Relaxed structures: Fm-3m Au(111) on Pna21 ZnSiN2(010)

10 cells of Au(111) on 3 of ZnSiN2(010), with [1-21] along [100]; the film is strained by +3.8% and +3.6% in the plane and −4.8% along its normal. The learned potential PET-MAD placed the film on the substrate, for up to three pairs of terminations. DFT then relaxed up to 6 Å on each side of the interface, with the rest of the substrate held and the rest of the film rigid, and the same atoms of each slab alone.

The interface (Au50N72Si36Zn36), relaxed in r2SCAN+rVV10:
194
Lattice="0 5.2289 0 -15.0559 0 0 0 0 43.2" pbc="T T F"
N -12.035 2.119 7.27
N -7.016 2.119 7.27
N -1.998 2.119 7.27
Zn -10.158 2.077 7.563
Zn -5.139 2.077 7.563
Zn -0.121 2.077 7.563
N -14.257 0.33 7.669
N -9.238 0.33 7.669
N -4.219 0.33 7.669
Si -12.631 0.675 7.776
Si -7.613 0.675 7.776
Si -2.594 0.675 7.776
N -11.761 4.924 8.861
N -6.742 4.924 8.861
N -1.723 4.924 8.861
Zn -12.557 3.094 8.952
Zn -7.538 3.094 8.952
Zn -2.519 3.094 8.952
Si -15.038 4.845 9.024
Si -10.019 4.845 9.024
Si -5.001 4.845 9.024
N -14.577 3.181 9.199
N -9.558 3.181 9.199
N -4.539 3.181 9.199
N -14.584 0.561 10.44
N -9.565 0.561 10.44
N -4.547 0.561 10.44
Zn -12.547 0.447 10.641
Zn -7.528 0.447 10.641
Zn -2.51 0.447 10.641
Si -10.045 2.239 10.597
Si -5.027 2.239 10.597
Si -0.008 2.239 10.597
N -11.784 2.33 10.744
N -6.765 2.33 10.744
N -1.747 2.33 10.744
N -14.29 2.91 11.995
N -9.271 2.91 11.995
N -4.253 2.91 11.995
Si -12.551 2.994 12.149
Si -7.533 2.994 12.149
Si -2.514 2.994 12.149
Zn -10.038 4.793 12.157
Zn -5.019 4.793 12.157
Zn 0 4.793 12.157
N -12.071 4.665 12.32
N -7.052 4.665 12.32
N -2.033 4.665 12.32
N -12.071 2.051 13.546
N -7.052 2.051 13.546
N -2.033 2.051 13.546
Si -12.55 0.38 13.713
Si -7.531 0.38 13.713
Si -2.513 0.38 13.713
Zn -10.037 2.178 13.717
Zn -5.018 2.178 13.717
Zn 0 2.178 13.717
N -14.285 0.291 13.877
N -9.267 0.291 13.877
N -4.248 0.291 13.877
N -11.776 4.938 15.111
N -6.757 4.938 15.111
N -1.739 4.938 15.111
Zn -12.546 3.051 15.271
Zn -7.528 3.051 15.271
Zn -2.509 3.051 15.271
Si -10.041 4.849 15.275
Si -5.022 4.849 15.275
Si -0.003 4.849 15.275
N -14.58 3.178 15.442
N -9.561 3.178 15.442
N -4.543 3.178 15.442
N -14.58 0.563 16.668
N -9.561 0.563 16.668
N -4.543 0.563 16.668
Zn -12.546 0.436 16.839
Zn -7.528 0.436 16.839
Zn -2.509 0.436 16.839
Si -10.041 2.235 16.835
Si -5.022 2.235 16.835
Si -0.003 2.235 16.835
N -11.776 2.323 16.999
N -6.757 2.323 16.999
N -1.739 2.323 16.999
N -14.285 2.906 18.233
N -9.267 2.906 18.233
N -4.248 2.906 18.233
Si -12.55 2.994 18.397
Si -7.531 2.994 18.397
Si -2.513 2.994 18.397
Zn -10.037 4.792 18.393
Zn -5.018 4.792 18.393
Zn 0 4.792 18.393
N -12.071 4.665 18.565
N -7.052 4.665 18.565
N -2.033 4.665 18.565
N -12.066 2.053 19.799
N -7.059 2.051 19.795
N -2.028 2.054 19.791
Zn -5.028 2.175 19.945
Si -12.547 0.379 19.962
Si -7.536 0.377 19.956
Si -2.51 0.383 19.955
Zn -15.051 2.182 19.953
Zn -10.034 2.173 19.967
N -14.285 0.299 20.111
N -9.272 0.28 20.122
N -4.247 0.297 20.113
N -6.759 4.932 21.349
N -11.782 4.931 21.364
N -1.737 4.946 21.356
Zn -12.54 3.045 21.534
Zn -7.537 3.053 21.523
Zn -2.509 3.064 21.496
Si -10.049 4.835 21.52
Si -5.024 4.848 21.502
Si -15.053 4.861 21.511
N -14.582 3.185 21.663
N -9.57 3.163 21.713
N -4.547 3.174 21.651
N -14.548 0.589 22.894
N -9.544 0.552 22.9
N -4.54 0.569 22.899
Zn -12.533 0.452 23.139
Zn -7.533 0.455 23.075
Zn -2.531 0.492 23.076
Si -15.038 2.247 23.07
Si -10.03 2.204 23.116
Si -5.015 2.233 23.058
N -6.739 2.307 23.25
N -11.761 2.292 23.301
N -1.719 2.314 23.257
N -14.267 2.985 24.41
N -4.215 3.016 24.359
N -9.209 2.854 24.492
Si -2.54 3.176 24.491
Si -7.494 3.035 24.63
Si -12.569 3.113 24.597
Zn -9.963 4.732 24.569
Zn -5.139 4.79 24.563
Zn -0.012 4.811 24.573
N -11.944 4.683 24.747
N -7.105 4.701 24.74
N -1.956 4.736 24.681
Au -9.663 2.504 26.749
Au -0.408 2.516 26.734
Au -8.128 5.225 26.651
Au -2.02 0.051 26.795
Au -6.532 2.354 26.755
Au -3.398 2.539 26.788
Au -12.535 2.373 26.887
Au -11.204 5.113 26.854
Au -14.117 5.164 26.956
Au -4.921 5.185 27.054
Au -9.512 0.709 28.975
Au -8.025 3.383 29.023
Au -1.958 3.408 29.049
Au -6.587 0.732 29.138
Au -0.528 0.795 29.122
Au -14.026 3.337 29.122
Au -10.972 3.333 29.109
Au -5.042 3.265 29.078
Au -12.523 0.724 29.194
Au -3.43 0.79 29.166
Au -14.028 1.614 31.357
Au -11.017 1.614 31.357
Au -8.006 1.614 31.357
Au -4.995 1.614 31.357
Au -1.983 1.614 31.357
Au -12.522 4.228 31.357
Au -9.511 4.228 31.357
Au -6.5 4.228 31.357
Au -3.489 4.228 31.357
Au -0.478 4.228 31.357
Au -12.523 2.489 33.612
Au -9.511 2.489 33.612
Au -6.5 2.489 33.612
Au -3.489 2.489 33.612
Au -0.478 2.489 33.612
Au -14.028 5.103 33.612
Au -11.017 5.103 33.612
Au -8.006 5.103 33.612
Au -4.995 5.103 33.612
Au -1.984 5.103 33.612
Au -12.522 0.746 35.909
Au -9.511 0.746 35.909
Au -6.5 0.746 35.909
Au -3.488 0.746 35.909
Au -0.477 0.746 35.909
Au -14.027 3.361 35.909
Au -11.016 3.361 35.909
Au -8.005 3.361 35.909
Au -4.994 3.361 35.909
Au -1.983 3.361 35.909

The strained slab of Fm-3m Au(111) alone (Au50), relaxed in r2SCAN+rVV10:
50
Lattice="0 5.2289 0 -15.0559 0 0 0 0 22.4" pbc="T T F"
Au -12.533 2.475 6.689
Au -9.522 2.475 6.689
Au -6.511 2.475 6.689
Au -3.499 2.475 6.689
Au -0.488 2.475 6.689
Au -14.038 5.089 6.689
Au -11.027 5.089 6.689
Au -8.016 5.089 6.689
Au -5.005 5.089 6.689
Au -1.994 5.089 6.689
Au -12.533 0.727 8.952
Au -9.522 0.727 8.952
Au -6.511 0.727 8.952
Au -3.5 0.727 8.952
Au -0.488 0.727 8.952
Au -14.039 3.341 8.952
Au -11.028 3.341 8.952
Au -8.016 3.341 8.952
Au -5.005 3.341 8.952
Au -1.994 3.341 8.952
Au -14.038 1.604 11.198
Au -11.027 1.604 11.198
Au -8.016 1.604 11.198
Au -5.005 1.604 11.198
Au -1.994 1.604 11.198
Au -12.533 4.218 11.198
Au -9.522 4.218 11.198
Au -6.511 4.218 11.198
Au -3.499 4.218 11.198
Au -0.488 4.218 11.198
Au -12.533 2.479 13.453
Au -9.522 2.479 13.453
Au -6.511 2.479 13.453
Au -3.5 2.479 13.453
Au -0.488 2.479 13.453
Au -14.039 5.093 13.453
Au -11.027 5.093 13.453
Au -8.016 5.093 13.453
Au -5.005 5.093 13.453
Au -1.994 5.093 13.453
Au -12.532 0.736 15.75
Au -9.521 0.736 15.75
Au -6.51 0.736 15.75
Au -3.499 0.736 15.75
Au -0.488 0.736 15.75
Au -14.038 3.351 15.75
Au -11.027 3.351 15.75
Au -8.016 3.351 15.75
Au -5.004 3.351 15.75
Au -1.993 3.351 15.75

The interface (Au50N72Si36Zn36), relaxed in r2SCAN+rVV10:
194
Lattice="0 5.2289 0 -15.0559 0 0 0 0 43.2" pbc="T T F"
N -14.305 2.886 7.273
N -9.287 2.886 7.273
N -4.268 2.886 7.273
Zn -10.141 4.562 7.585
Zn -5.123 4.562 7.585
Zn -0.104 4.562 7.585
N -12.053 4.673 7.657
N -7.034 4.673 7.657
N -2.015 4.673 7.657
Si -12.77 3.154 7.757
Si -7.751 3.154 7.757
Si -2.733 3.154 7.757
N -12.053 2.047 8.844
N -7.035 2.047 8.844
N -2.016 2.047 8.844
Si -12.558 0.385 9.015
Si -7.54 0.385 9.015
Si -2.521 0.385 9.015
Zn -10.044 2.131 8.951
Zn -5.026 2.131 8.951
Zn -0.007 2.131 8.951
N -14.292 0.284 9.189
N -9.273 0.284 9.189
N -4.255 0.284 9.189
N -11.782 4.958 10.438
N -6.764 4.958 10.438
N -1.745 4.958 10.438
Zn -12.55 3.071 10.626
Zn -7.531 3.071 10.626
Zn -2.512 3.071 10.626
Si -10.041 4.846 10.599
Si -5.022 4.846 10.599
Si -0.004 4.846 10.599
N -14.583 3.169 10.746
N -9.564 3.169 10.746
N -4.546 3.169 10.746
N -14.578 0.561 11.989
N -9.56 0.561 11.989
N -4.541 0.561 11.989
Si -10.038 2.233 12.146
Si -5.019 2.233 12.146
Si 0 2.233 12.146
Zn -12.547 0.439 12.165
Zn -7.528 0.439 12.165
Zn -2.51 0.439 12.165
N -11.776 2.323 12.312
N -6.757 2.323 12.312
N -1.739 2.323 12.312
N -14.285 2.906 13.547
N -9.267 2.906 13.547
N -4.248 2.906 13.547
Si -12.55 2.994 13.711
Si -7.531 2.994 13.711
Si -2.513 2.994 13.711
Zn -10.037 4.792 13.707
Zn -5.018 4.792 13.707
Zn 0 4.792 13.707
N -12.071 4.665 13.878
N -7.052 4.665 13.878
N -2.033 4.665 13.878
N -12.071 2.051 15.103
N -7.052 2.051 15.103
N -2.033 2.051 15.103
Si -12.55 0.38 15.271
Si -7.531 0.38 15.271
Si -2.513 0.38 15.271
Zn -10.037 2.178 15.275
Zn -5.018 2.178 15.275
Zn 0 2.178 15.275
N -14.285 0.291 15.435
N -9.267 0.291 15.435
N -4.248 0.291 15.435
N -11.776 4.938 16.669
N -6.757 4.938 16.669
N -1.739 4.938 16.669
Zn -12.546 3.051 16.829
Zn -7.528 3.051 16.829
Zn -2.509 3.051 16.829
Si -10.041 4.849 16.833
Si -5.022 4.849 16.833
Si -0.003 4.849 16.833
N -14.58 3.178 17
N -9.561 3.178 17
N -4.543 3.178 17
N -14.58 0.563 18.226
N -9.561 0.563 18.226
N -4.543 0.563 18.226
Zn -12.546 0.436 18.397
Zn -7.528 0.436 18.397
Zn -2.509 0.436 18.397
Si -10.041 2.235 18.393
Si -5.022 2.235 18.393
Si -0.003 2.235 18.393
N -11.776 2.323 18.557
N -6.757 2.323 18.557
N -1.739 2.323 18.557
N -14.287 2.902 19.799
N -9.265 2.904 19.794
N -4.248 2.901 19.798
Zn -10.037 4.789 19.943
Zn -5.017 4.788 19.945
Si -12.551 2.994 19.958
Si -7.526 2.992 19.951
Si -2.511 2.995 19.959
Zn -15.053 4.792 19.95
N -12.069 4.668 20.117
N -7.049 4.663 20.11
N -2.027 4.668 20.116
N -7.037 2.042 21.331
N -12.066 2.057 21.354
N -2.037 2.06 21.36
Si -12.548 0.384 21.509
Si -7.523 0.375 21.503
Si -2.514 0.383 21.506
Zn -10.04 2.16 21.499
Zn -5.001 2.171 21.538
Zn -0.004 2.174 21.535
N -14.284 0.286 21.68
N -9.263 0.282 21.667
N -4.249 0.273 21.663
N -11.759 4.935 22.903
N -6.746 4.914 22.892
N -1.743 4.936 22.908
Zn -7.513 3.048 23.038
Zn -12.548 3.088 23.106
Zn -2.533 3.081 23.122
Si -10.029 4.837 23.075
Si -0.012 4.843 23.084
Si -5.015 4.854 23.092
N -9.515 3.186 23.244
N -14.549 3.191 23.27
N -4.545 3.192 23.307
N -14.569 0.564 24.443
N -9.48 0.552 24.422
N -4.515 0.604 24.417
Zn -12.606 0.518 24.546
Zn -2.546 0.578 24.536
Si -10.069 2.152 24.504
Zn -7.52 0.411 24.595
Si -5.142 2.193 24.617
Si -0.012 2.217 24.628
N -11.736 2.249 24.688
N -6.85 2.249 24.701
N -1.706 2.322 24.734
Au -8.001 2.928 26.446
Au -0.272 0.086 26.733
Au -13.978 2.767 26.732
Au -9.427 0.188 26.784
Au -10.915 2.886 26.761
Au -1.985 2.995 26.772
Au -6.347 0.024 26.924
Au -4.784 2.835 26.876
Au -12.414 0.069 27.046
Au -3.413 0.231 26.972
Au -9.314 3.589 28.946
Au -7.898 1.039 29.034
Au -1.769 1.064 29.031
Au -10.827 1.022 29.115
Au -13.933 1.057 29.121
Au -12.405 3.515 29.128
Au -6.395 3.571 29.123
Au -3.31 3.634 29.148
Au -0.362 3.69 29.073
Au -4.912 1.045 29.155
Au -12.384 1.888 31.348
Au -9.373 1.888 31.348
Au -6.362 1.888 31.348
Au -3.35 1.888 31.348
Au -0.339 1.888 31.348
Au -13.89 4.502 31.348
Au -10.878 4.502 31.348
Au -7.867 4.502 31.348
Au -4.856 4.502 31.348
Au -1.845 4.502 31.348
Au -12.384 0.148 33.603
Au -9.373 0.148 33.603
Au -6.362 0.148 33.603
Au -3.351 0.148 33.603
Au -0.34 0.148 33.603
Au -13.89 2.763 33.603
Au -10.879 2.763 33.603
Au -7.867 2.763 33.603
Au -4.856 2.763 33.603
Au -1.845 2.763 33.603
Au -13.889 1.02 35.9
Au -10.878 1.02 35.9
Au -7.867 1.02 35.9
Au -4.856 1.02 35.9
Au -1.844 1.02 35.9
Au -12.383 3.634 35.9
Au -9.372 3.634 35.9
Au -6.361 3.634 35.9
Au -3.35 3.634 35.9
Au -0.339 3.634 35.9
